Relaxed structures: P63/mmc Er(0001) on Pm-3m Pd3Sn(111)

7 cells of Er(0001) on 3 of Pd3Sn(111), with [1-540] along [1-21]; the film is strained by +3.6% and +3.6% in the plane and −2.4% along its normal. The learned potential PET-MAD placed the film on the substrate, for up to three pairs of terminations. DFT then relaxed up to 6 Å on each side of the interface, with the rest of the substrate held and the rest of the film rigid, and the same atoms of each slab alone.

The interface (Er35Pd45Sn15), relaxed in r2SCAN+rVV10:
95
Lattice="0 9.781 0 -8.4706 -4.8905 0 0 0 36" pbc="T T F"
Sn -2.827 -1.629 6.535
Sn -5.65 3.262 6.535
Sn -0.003 3.262 6.535
Pd -7.058 -4.076 6.625
Pd -5.646 -1.626 6.625
Pd -7.049 0.813 6.632
Pd -4.235 0.815 6.625
Pd -1.402 0.813 6.632
Pd -8.469 3.265 6.625
Pd -2.822 3.265 6.625
Pd -4.226 5.703 6.632
Pd -1.411 5.705 6.625
Pd -7.071 -2.441 8.874
Pd -4.234 -2.439 8.879
Sn -5.644 -0.001 8.856
Pd -2.824 -0.005 8.88
Pd -4.247 2.45 8.874
Pd -7.057 2.452 8.879
Pd -1.41 2.452 8.879
Sn -8.467 4.889 8.856
Pd -5.648 4.886 8.88
Sn -2.82 4.889 8.856
Pd -0.001 4.886 8.88
Pd -1.423 7.34 8.874
Sn -5.647 -3.26 11.161
Pd -7.059 -0.815 11.161
Pd -4.235 -0.815 11.161
Pd -1.412 -0.815 11.161
Pd -5.647 1.63 11.161
Sn -2.824 1.63 11.161
Pd 0 1.63 11.161
Pd -7.059 4.075 11.161
Pd -4.235 4.075 11.161
Pd -1.412 4.075 11.161
Pd -2.824 6.521 11.161
Sn 0 6.521 11.161
Pd -5.654 -1.655 13.388
Pd -7.09 0.833 13.444
Pd -4.215 0.846 13.402
Sn -2.764 8.167 13.407
Pd -1.395 0.831 13.541
Sn -0.012 3.235 13.451
Sn -5.648 3.271 13.478
Pd -2.821 3.26 13.518
Pd -7.032 5.687 13.529
Pd -4.236 5.7 13.46
Pd -1.392 5.72 13.49
Pd -8.446 3.257 13.559
Sn -5.652 -0.026 15.5
Pd -4.155 -2.356 15.679
Sn -2.778 4.948 15.687
Sn -8.434 -4.839 15.775
Pd -6.884 -2.478 15.841
Pd -2.905 0.085 15.828
Pd -8.419 -0.116 15.868
Pd -4.368 2.404 15.888
Pd -7.148 2.329 16.004
Pd -1.488 2.442 16.003
Pd -5.554 4.908 15.983
Pd -1.403 7.411 15.977
Er -8.114 -2.441 18.15
Er -4.494 6.54 18.128
Er -1.999 -0.439 18.224
Er -3.179 3.035 18.218
Er -6.754 3.784 18.242
Er -0.706 5.956 18.16
Er -5.594 0.385 18.403
Er -8.434 -4.559 20.956
Er -6.013 -1.785 21.004
Er -3.577 1.03 21.042
Er -1.152 3.829 21.026
Er -4.799 4.507 21.039
Er -2.396 7.302 21.019
Er -7.227 1.728 21.059
Er -8.027 -2.473 23.709
Er -1.976 -0.377 23.709
Er -5.607 0.321 23.709
Er -3.187 3.116 23.709
Er -6.817 3.814 23.709
Er -0.766 5.91 23.709
Er -4.397 6.609 23.709
Er -8.429 -4.572 26.519
Er -6.009 -1.777 26.519
Er -3.588 1.017 26.519
Er -7.219 1.716 26.519
Er -1.168 3.812 26.519
Er -4.799 4.511 26.519
Er -2.378 7.305 26.519
Er -8.026 -2.484 29.22
Er -1.976 -0.388 29.22
Er -5.606 0.31 29.22
Er -3.186 3.105 29.22
Er -6.816 3.804 29.22
Er -0.766 5.9 29.22
Er -4.396 6.598 29.22

The strained slab of P63/mmc Er(0001) alone (Er35), relaxed in r2SCAN+rVV10:
35
Lattice="0 9.781 0 -8.4706 -4.8905 0 0 0 25.6" pbc="T T F"
Er -3.179 3.14 7.45
Er -8.022 -2.449 7.452
Er -1.971 -0.352 7.453
Er -5.601 0.347 7.453
Er -6.812 3.839 7.455
Er -0.761 5.934 7.454
Er -4.39 6.634 7.452
Er -8.415 -4.546 10.09
Er -5.994 -1.752 10.089
Er -3.575 1.043 10.09
Er -7.205 1.742 10.091
Er -1.155 3.836 10.09
Er -4.784 4.536 10.089
Er -2.365 7.331 10.09
Er -8.016 -2.445 12.813
Er -1.966 -0.349 12.813
Er -5.596 0.35 12.813
Er -3.176 3.144 12.813
Er -6.806 3.843 12.813
Er -0.756 5.939 12.813
Er -4.386 6.638 12.813
Er -8.418 -4.543 15.623
Er -5.998 -1.749 15.623
Er -3.578 1.046 15.623
Er -7.208 1.745 15.623
Er -1.158 3.841 15.623
Er -4.788 4.539 15.623
Er -2.368 7.334 15.623
Er -8.015 -2.456 18.324
Er -1.965 -0.36 18.324
Er -5.595 0.339 18.324
Er -3.175 3.134 18.324
Er -6.805 3.832 18.324
Er -0.755 5.928 18.324
Er -4.385 6.627 18.324
